Relaxed point defects in Ti3NbC2N2 (R-3m)

Each is one defect in a periodic cell, named by the atoms that it adds and removes. Nearby atoms may have rearranged, and its site needn't be the most stable one. Unless it was free, the lattice is the bulk crystal's, which may come from another functional.

Cu in place of one Ti atom (C24CuN24Nb12Ti35), relaxed in PBEsol:
96
Lattice="9.1105 5.2599 0 0 -10.5199 0 3.0368 -3.5066 -9.9107" pbc="T T T"
Ti 10.639 -6.165 -9.909
Ti 9.117 -3.505 -9.906
Ti 12.144 -3.505 -9.909
Cu 3.241 -3.418 -9.879
Ti 7.593 -0.874 -9.909
Ti 10.642 -0.845 -9.91
N 3.029 -12.204 -8.689
N 4.557 -9.642 -8.722
N 7.59 -9.644 -8.721
N 3.036 -7.007 -8.722
N 6.075 -7.013 -8.721
N 9.115 -7.017 -8.721
N 4.617 -4.426 -8.685
N 7.594 -4.382 -8.722
N 10.63 -4.383 -8.721
N 6.068 -1.756 -8.722
N 9.109 -1.753 -8.721
N 10.566 0.841 -8.696
Ti 3.033 -10.487 -7.452
Ti 6.067 -10.523 -7.474
Ti 4.561 -7.882 -7.479
Ti 7.602 -7.897 -7.475
Ti 10.639 -7.9 -7.501
Ti 6.103 -5.275 -7.451
Ti 9.12 -5.261 -7.48
Ti 3.034 -5.247 -7.502
Ti 4.543 -2.633 -7.493
Ti 7.587 -2.636 -7.474
Ti 10.627 -2.624 -7.475
Ti 9.085 -0.021 -7.457
C 3.037 -8.757 -6.274
C 6.076 -8.765 -6.278
C 4.557 -6.133 -6.28
C 7.603 -6.14 -6.272
C 10.629 -6.138 -6.277
C 3.036 -3.506 -6.292
C 6.073 -3.508 -6.277
C 9.111 -3.509 -6.274
C 4.553 -0.878 -6.279
C 7.583 -0.883 -6.274
C 10.63 -0.875 -6.28
C 9.113 1.754 -6.278
Nb 4.557 -9.638 -4.955
Nb 3.04 -7.014 -4.968
Nb 9.11 -7.009 -4.955
Nb 4.552 -4.38 -4.963
Nb 3.039 -1.755 -4.955
Nb 6.074 -1.752 -4.96
Nb 7.592 0.872 -4.955
Nb 10.63 0.876 -4.965
Nb 1.519 -9.641 -4.945
Nb 6.075 -7.013 -4.945
Nb 7.596 -4.385 -4.943
Nb 9.109 -1.752 -4.945
C 3.035 -10.519 -3.631
C 1.518 -7.89 -3.63
C 4.564 -7.882 -3.634
C 7.596 -7.888 -3.629
C 3.037 -5.257 -3.635
C 6.076 -5.258 -3.631
C 9.112 -5.26 -3.617
C 1.518 -2.629 -3.633
C 4.544 -2.625 -3.639
C 7.592 -2.632 -3.629
C 6.073 0.001 -3.631
C 9.112 -0.009 -3.636
Ti 3.064 -8.745 -2.457
Ti 6.044 -3.493 -2.455
Ti 9.112 1.722 -2.456
Ti 1.523 -6.14 -2.435
Ti 4.562 -6.126 -2.434
Ti 7.608 -6.129 -2.402
Ti 3.029 -3.501 -2.43
Ti 9.106 -3.521 -2.412
Ti 1.507 -0.871 -2.415
Ti 4.548 -0.871 -2.435
Ti 7.59 -0.886 -2.432
Ti 6.083 1.756 -2.434
N 1.588 -9.6 -1.232
N 3.039 -7.012 -1.188
N 6.078 -7.011 -1.188
N 1.518 -4.384 -1.189
N 4.554 -4.382 -1.189
N 7.53 -4.354 -1.215
N 6.073 -1.752 -1.187
N 9.111 -1.76 -1.187
N 3.031 -1.748 -1.188
N 4.558 0.877 -1.187
N 7.593 0.876 -1.189
N 9.103 3.443 -1.214
Ti 1.508 -7.902 0.001
Ti 3.04 -5.256 -0.003
Ti 6.108 -5.26 0
Ti 1.499 -2.609 -0.005
Ti 4.554 -2.633 0
Ti 3.023 -0.005 0

Cu in place of one Nb atom (C24CuN24Nb11Ti36), relaxed in PBEsol:
96
Lattice="9.1105 5.2599 0 0 -10.5199 0 3.0368 -3.5066 -9.9107" pbc="T T T"
Ti 3.037 -8.772 -9.894
Ti 9.12 -8.768 -9.906
Ti 4.563 -6.137 -9.895
Ti 7.596 -6.128 -9.896
Ti 10.635 -6.125 -9.909
Ti 6.072 -3.499 -9.892
N 3.037 -12.273 -8.718
N 4.563 -9.645 -8.72
N 7.594 -9.646 -8.726
N 3.039 -7.008 -8.724
N 6.078 -7.013 -8.711
N 9.113 -7.008 -8.723
N 4.552 -4.385 -8.719
N 7.598 -4.38 -8.719
N 10.636 -4.376 -8.715
N 6.076 -1.757 -8.718
N 9.113 -1.75 -8.724
N 10.625 0.88 -8.723
Ti 6.078 -10.561 -7.5
Ti 3.055 -10.514 -7.475
Ti 7.573 -7.873 -7.453
Ti 10.618 -7.878 -7.474
Ti 3.004 -5.239 -7.499
Ti 9.148 -5.236 -7.494
Ti 4.554 -2.646 -7.469
Ti 7.597 -2.644 -7.476
Ti 10.645 -2.619 -7.476
Ti 9.098 0.007 -7.468
Ti 4.584 -7.877 -7.445
Ti 6.075 -5.285 -7.449
C 3.048 -8.76 -6.275
C 6.077 -8.78 -6.292
C 4.544 -6.128 -6.291
C 7.609 -6.127 -6.292
C 10.632 -6.133 -6.275
C 3.038 -3.507 -6.275
C 6.076 -3.515 -6.274
C 9.115 -3.507 -6.274
C 4.56 -0.876 -6.275
C 7.592 -0.876 -6.276
C 10.632 -0.873 -6.276
C 9.105 1.759 -6.275
Nb 1.521 -9.642 -4.954
Nb 4.577 -9.607 -4.954
Nb 3.078 -7.01 -4.955
Nb 9.075 -7.014 -4.954
Nb 1.521 -4.382 -4.954
Nb 4.577 -4.416 -4.952
Nb 7.576 -4.417 -4.955
Nb 3.04 -1.753 -4.952
Nb 6.076 -1.752 -4.954
Nb 9.113 -1.751 -4.957
Nb 7.575 0.913 -4.958
Cu 6.075 -7.012 -4.943
C 3.038 -10.516 -3.635
C 1.521 -7.891 -3.634
C 4.543 -7.897 -3.617
C 7.609 -7.896 -3.618
C 3.047 -5.263 -3.634
C 9.104 -5.263 -3.634
C 6.076 -5.244 -3.617
C 1.521 -2.631 -3.633
C 4.561 -2.628 -3.633
C 7.593 -2.628 -3.635
C 6.076 0.011 -3.636
C 9.115 0.003 -3.634
Ti 4.579 -6.15 -2.456
Ti 7.569 -6.146 -2.464
Ti 6.077 1.781 -2.46
Ti 3.005 -8.788 -2.415
Ti 1.534 -6.145 -2.435
Ti 3.055 -3.511 -2.44
Ti 6.075 -3.463 -2.409
Ti 9.097 -3.51 -2.435
Ti 1.508 -0.884 -2.433
Ti 4.555 -0.86 -2.433
Ti 7.598 -0.857 -2.44
Ti 9.149 1.735 -2.41
N 1.516 -9.648 -1.194
N 3.039 -7.015 -1.186
N 6.074 -7.011 -1.198
N 1.527 -4.383 -1.186
N 4.558 -4.378 -1.183
N 7.59 -4.379 -1.189
N 3.039 -1.754 -1.185
N 9.115 -1.751 -1.191
N 6.076 -1.747 -1.191
N 4.555 0.876 -1.19
N 7.6 0.881 -1.19
N 9.113 3.505 -1.185
Ti 0.005 -10.512 -0.015
Ti 1.518 -7.899 0
Ti 3.032 -5.255 -0.003
Ti 6.081 -0.005 -0.017
Ti 4.557 2.624 -0.013
Ti 7.59 2.634 -0.014

Cu in place of one C atom (C23CuN24Nb12Ti36), relaxed in PBEsol:
96
Lattice="9.1105 5.2599 0 0 -10.5199 0 3.0368 -3.5066 -9.9107" pbc="T T T"
Ti 7.579 -11.396 -9.899
Ti 7.596 -6.147 -9.897
Ti 3.045 -3.507 -9.866
Ti 12.13 -3.502 -9.898
N 3.037 -12.258 -8.731
N 4.556 -9.641 -8.725
N 7.59 -9.641 -8.725
N 3.036 -7.064 -8.745
N 6.074 -7.015 -8.718
N 9.066 -6.991 -8.743
N 4.569 -4.39 -8.732
N 7.592 -4.383 -8.722
N 10.629 -4.382 -8.722
N 9.11 -1.755 -8.726
N 6.118 -1.728 -8.744
N 10.616 0.869 -8.729
Ti 10.464 -7.793 -7.608
Ti 3.029 -5.449 -7.613
Ti 4.72 -2.536 -7.613
Ti 3.039 -10.553 -7.462
Ti 6.083 -10.507 -7.469
Ti 4.568 -7.906 -7.47
Ti 7.569 -7.893 -7.472
Ti 6.048 -5.244 -7.466
Ti 9.11 -5.236 -7.476
Ti 7.614 -2.637 -7.47
Ti 10.617 -2.648 -7.467
Ti 9.135 0.015 -7.46
Cu 3.038 -3.506 -6.381
C 3.037 -8.771 -6.275
C 6.074 -8.766 -6.276
C 4.551 -6.137 -6.281
C 7.588 -6.134 -6.274
C 10.626 -6.141 -6.277
C 6.072 -3.504 -6.278
C 9.11 -3.508 -6.273
C 4.557 -0.881 -6.279
C 7.596 -0.874 -6.275
C 10.634 -0.877 -6.279
C 9.112 1.758 -6.279
Nb 4.564 -9.639 -4.96
Nb 3.034 -6.989 -4.962
Nb 6.067 -7.028 -4.952
Nb 9.13 -7.026 -4.958
Nb 7.603 -4.378 -4.954
Nb 10.618 -4.38 -4.956
Nb 6.056 -1.765 -4.963
Nb 9.11 -1.759 -4.958
Nb 7.582 0.886 -4.958
Nb 4.652 -4.44 -4.845
Nb 3.042 -1.644 -4.841
Nb 10.533 0.822 -4.843
C 3.035 -10.497 -3.607
C 1.519 -7.893 -3.629
C 4.553 -7.891 -3.629
C 7.593 -7.887 -3.629
C 3.037 -5.263 -3.619
C 6.095 -5.27 -3.608
C 9.109 -5.26 -3.631
C 1.514 -2.627 -3.617
C 4.559 -2.628 -3.619
C 7.593 -2.63 -3.629
C 6.075 0 -3.63
C 9.091 -0.011 -3.607
Ti 3.033 -3.506 -2.451
Ti 3.048 -8.767 -2.439
Ti 1.531 -6.147 -2.417
Ti 4.546 -6.142 -2.417
Ti 7.593 -6.129 -2.441
Ti 6.068 -3.489 -2.416
Ti 9.11 -3.513 -2.426
Ti 1.498 -0.876 -2.417
Ti 4.567 -0.878 -2.417
Ti 7.597 -0.876 -2.442
Ti 6.078 1.753 -2.426
Ti 9.107 1.758 -2.415
N 1.512 -9.642 -1.187
N 3.038 -7.014 -1.191
N 6.073 -7.018 -1.192
N 1.523 -4.385 -1.182
N 4.551 -4.386 -1.181
N 7.598 -4.383 -1.188
N 3.039 -1.755 -1.183
N 9.109 -1.755 -1.192
N 6.077 -1.747 -1.191
N 4.561 0.878 -1.193
N 7.585 0.875 -1.191
N 9.107 3.511 -1.186
Ti 1.503 -7.876 -0.013
Ti 6.086 -5.283 -0.013
Ti 3.037 -5.249 -0.014
Ti 1.546 -2.629 -0.011
Ti 7.602 -2.623 -0.014
Ti 3.042 -0.004 -0.013
Ti 6.067 -0.002 -0.017
Ti 7.578 2.633 -0.015

Cu in place of one N atom (C24CuN23Nb12Ti36), relaxed in PBEsol:
96
Lattice="9.1105 5.2599 0 0 -10.5199 0 3.0368 -3.5066 -9.9107" pbc="T T T"
Ti 3.053 -14.005 -9.91
Ti 4.541 -11.398 -9.901
Ti 3.06 -8.754 -9.909
Ti 10.642 -6.15 -9.902
Ti 6.079 -3.533 -9.909
Ti 9.11 -3.496 -9.903
Ti 7.611 -0.877 -9.906
Ti 10.62 -0.889 -9.908
N 3.039 -12.273 -8.714
N 4.549 -9.661 -8.716
N 7.606 -9.66 -8.719
N 3.018 -7.011 -8.717
Cu 6.077 -7.012 -8.693
N 9.135 -7.014 -8.716
N 4.545 -4.363 -8.717
N 7.604 -4.362 -8.716
N 10.631 -4.382 -8.726
N 6.077 -1.751 -8.727
N 9.114 -1.751 -8.716
N 10.632 0.877 -8.731
Ti 3.036 -10.535 -7.481
Ti 6.074 -10.496 -7.469
Ti 10.651 -7.88 -7.477
Ti 3.058 -5.271 -7.466
Ti 9.097 -5.269 -7.47
Ti 4.541 -2.619 -7.478
Ti 7.61 -2.619 -7.481
Ti 10.613 -2.62 -7.479
Ti 9.109 -0.021 -7.475
Ti 4.412 -7.973 -7.399
Ti 7.74 -7.974 -7.401
Ti 6.08 -5.093 -7.397
C 3.005 -8.785 -6.253
C 6.076 -8.766 -6.282
C 4.555 -6.134 -6.281
C 7.595 -6.134 -6.281
C 10.632 -6.138 -6.272
C 3.04 -3.504 -6.275
C 6.076 -3.465 -6.253
C 9.112 -3.505 -6.272
C 4.556 -0.876 -6.272
C 7.597 -0.874 -6.272
C 10.632 -0.877 -6.273
C 9.149 1.735 -6.255
Nb 1.518 -9.647 -4.956
Nb 6.072 -7.011 -4.988
Nb 1.529 -4.381 -4.958
Nb 6.084 -1.744 -4.955
Nb 4.564 -9.646 -4.942
Nb 3.039 -7.012 -4.94
Nb 9.106 -7.003 -4.942
Nb 4.547 -4.382 -4.943
Nb 7.598 -4.384 -4.941
Nb 3.039 -1.757 -4.947
Nb 9.117 -1.75 -4.944
Nb 7.591 0.878 -4.942
C 3.037 -10.52 -3.634
C 1.517 -7.892 -3.63
C 4.562 -7.889 -3.633
C 7.589 -7.887 -3.632
C 3.041 -5.257 -3.628
C 6.077 -5.261 -3.635
C 9.11 -5.256 -3.628
C 1.524 -2.629 -3.632
C 4.556 -2.626 -3.631
C 7.598 -2.626 -3.631
C 6.078 0.006 -3.628
C 9.115 0 -3.633
Ti 3.03 -8.765 -2.422
Ti 1.516 -6.132 -2.447
Ti 4.575 -6.134 -2.449
Ti 7.591 -6.141 -2.424
Ti 3.045 -3.505 -2.403
Ti 6.078 -3.506 -2.447
Ti 9.107 -3.506 -2.444
Ti 1.526 -0.872 -2.446
Ti 4.547 -0.867 -2.443
Ti 7.591 -0.872 -2.42
Ti 9.122 1.741 -2.446
Ti 6.076 1.764 -2.448
N 1.52 -9.643 -1.191
N 3.039 -7.058 -1.217
N 6.073 -7.014 -1.191
N 1.512 -4.387 -1.198
N 4.568 -4.386 -1.199
N 7.594 -4.378 -1.19
N 9.117 -1.753 -1.19
N 3.039 -1.741 -1.2
N 6.116 -1.731 -1.219
N 4.561 0.877 -1.19
N 7.594 0.883 -1.19
N 9.073 3.53 -1.217
Ti 3.033 -5.425 -0.09
Ti 1.377 -2.542 -0.085
Ti 4.704 -2.544 -0.086
Ti 6.056 -5.244 -0.005
